Relaxed crystal structures

LiRhP (F-43m), relaxed in PBE:
{"group": "F-43m", "cell": {"a": 5.515}, "sites": [["P", "4a", 0, 0, 0], ["Rh", "4c", 0.25, 0.25, 0.25], ["Li", "4d", 0.75, 0.75, 0.75]]}
